Relaxed crystal structures

MoO3 (Pnma), relaxed in r2SCAN+U:
{"group": "Pnma", "cell": {"a": 6.102, "b": 3.696, "c": 8.654}, "sites": [["Mo", "4c", 0.1946, 0.25, 0.0951], ["O", "4c", 0.9058, 0.25, 0.9196], ["O", "4c", 0.3606, 0.25, 0.9412], ["O", "4c", 0.3743, 0.25, 0.2484]]}

MoO3 (P31c), relaxed in r2SCAN+U:
{"group": "P31c", "cell": {"a": 5.016, "c": 9.162}, "sites": [["Mo", "2a", 0, 0, 0.037], ["Mo", "2b", "1/3", "2/3", 0.2873], ["O", "6c", 0.283, 0.3357, 0.1243], ["O", "6c", 0.6642, 0.7164, 0.3779]]}

MoO3 (I-43m), relaxed in r2SCAN+U:
{"group": "I-43m", "cell": {"a": 7.674}, "sites": [["Mo", "8c", 0.277, 0.277, 0.277], ["O", "24g", 0.248, 0.248, 0.0027]]}

MoO3 (Pnma), relaxed in r2SCAN+U:
{"group": "Pnma", "cell": {"a": 12.4, "b": 3.69, "c": 9.141}, "sites": [["Mo", "4c", 0.9535, 0.25, 0.2274], ["Mo", "4c", 0.2228, 0.25, 0.9828], ["O", "4c", 0.8248, 0.25, 0.0394], ["O", "4c", 0.0934, 0.25, 0.8018], ["O", "4c", 0.0107, 0.25, 0.3921], ["O", "4c", 0.0627, 0.25, 0.1099], ["O", "4c", 0.3203, 0.25, 0.8562], ["O", "4c", 0.2935, 0.25, 0.146]]}

MoO3 (P21/m), relaxed in PBEsol:
{"group": "P2_1/m", "cell": {"a": 3.867, "b": 3.676, "c": 7.979, "beta": 102.43}, "sites": [["Mo", "2e", 0.1512, 0.25, 0.1876], ["O", "2e", 0.9493, 0.25, 0.8811], ["O", "2e", 0.5896, 0.25, 0.1585], ["O", "2e", 0.2086, 0.25, 0.4014]]}
